Relaxed structures from a DFT study of the aqueous cleavage of the Si-O bond of Si(OSiH3)2F-OSiH3 (a cluster model of SiO2) by HF; 3 further explicit waters

They can include metastable forms and fragments. Learned potentials proposed many of the starting structures.

The reactants' complex (2 F, 16 H, 6 O and 4 Si atoms, singlet), relaxed in B3LYP-D4 in a continuum of water:
28
pbc="F F F"
F -2.368 -1.499 -2.079
Si -1.455 -0.555 -1.146
O -2.419 -0.045 0.032
Si -2.669 0.567 1.544
O -0.946 0.637 -2.096
Si -0.732 2.26 -2.328
O -0.245 -1.462 -0.611
Si 0.642 -2.849 -0.518
F 3.198 -1.08 1.408
O 1.177 -0.414 2.549
O 2.601 0.646 -0.7
O 0.351 1.324 0.703
H -1.794 -0.116 2.522
H -2.422 2.025 1.553
H -4.088 0.305 1.88
H -1.529 3.024 -1.342
H -1.194 2.575 -3.699
H 0.704 2.591 -2.199
H -0.073 -3.936 -1.229
H 1.96 -2.619 -1.148
H 0.808 -3.204 0.908
H 2.34 -0.838 1.912
H 0.537 -1.139 2.628
H 0.767 0.248 1.92
H 2.923 -0.034 -0.074
H 2.38 0.16 -1.508
H 1.151 1.178 0.139
H 0.393 2.251 0.98

The products' complex (2 F, 16 H, 6 O and 4 Si atoms, singlet), relaxed in B3LYP-D4 in a continuum of water:
28
pbc="F F F"
F 1.631 -1.218 -3.317
Si 1.019 -0.736 -1.92
O 1.897 0.481 -1.393
Si 2.63 1.445 -0.264
O 0.927 -1.999 -0.956
Si 1.214 -2.78 0.478
O -0.27 0.344 0.965
Si -0.039 0.563 2.591
F -0.446 -0.238 -2.305
O -1.265 2.375 -0.4
O -3.476 0.988 -1.201
O -2.464 -1.186 0.149
H 2.892 0.664 0.963
H 1.755 2.6 0.027
H 3.905 1.908 -0.854
H -0.054 -2.884 1.227
H 1.727 -4.128 0.148
H 2.221 -2.022 1.252
H -1.334 0.775 3.288
H 0.603 -0.666 3.105
H 0.835 1.735 2.847
H -0.609 1.13 0.439
H -2.076 1.956 -0.786
H -0.71 2.613 -1.158
H -3.524 0.807 -2.152
H -3.178 0.139 -0.79
H -2.179 -1.912 -0.426
H -1.631 -0.753 0.444

An intermediate (2 F, 16 H, 6 O and 4 Si atoms, singlet), relaxed in B3LYP-D4 in a continuum of water:
28
pbc="F F F"
F 0.681 1.481 -0.504
Si -0.67 0.519 -0.194
O -0.142 -0.612 -1.318
Si -0.866 -2.003 -1.867
O -1.696 1.742 -0.648
Si -3.335 1.886 -0.744
O -0.199 0.349 1.408
Si -0.953 -0.401 2.684
F -2.058 -0.513 0.139
O 2.505 -0.529 -1.941
O 2.426 0.873 1.924
O 3.759 -0.377 0.216
H -2.188 -1.723 -2.471
H 0.041 -2.533 -2.914
H -0.996 -3.013 -0.792
H -3.611 3.258 -1.238
H -3.977 1.72 0.582
H -3.914 0.911 -1.699
H -0.089 -0.144 3.861
H -2.293 0.177 2.934
H -1.056 -1.863 2.476
H 1.464 0.773 1.704
H 2.708 0.231 -2.51
H 1.534 -0.468 -1.746
H 2.61 1.824 1.872
H 3.191 0.154 0.934
H 3.9 -1.281 0.548
H 3.223 -0.438 -0.695

An intermediate (2 F, 16 H, 6 O and 4 Si atoms, singlet), relaxed in B3LYP-D4 in a continuum of water:
28
pbc="F F F"
F 0.912 1.598 1.919
Si -0.218 0.561 1.375
O 0.312 -0.943 0.937
Si 0.641 -2.313 1.826
O -1.748 1.068 1.056
Si -3.222 1.076 1.807
O 0.19 1.164 -0.342
Si -0.906 1.825 -1.453
F -0.588 0.089 2.956
O 0.086 -1.634 -1.821
O 2.533 -0.938 -2.778
O 2.595 0.992 -0.942
H 1.619 -2.01 2.895
H -0.6 -2.87 2.41
H 1.221 -3.283 0.871
H -3.627 -0.304 2.161
H -4.184 1.649 0.839
H -3.177 1.916 3.026
H -0.077 2.066 -2.656
H -1.442 3.102 -0.944
H -1.98 0.864 -1.758
H 1.216 1.111 -0.616
H -0.135 -2.578 -1.807
H 0.141 -1.371 -0.879
H 3.168 -1.653 -2.62
H 1.657 -1.294 -2.481
H 2.941 1.814 -1.323
H 2.672 0.297 -1.658
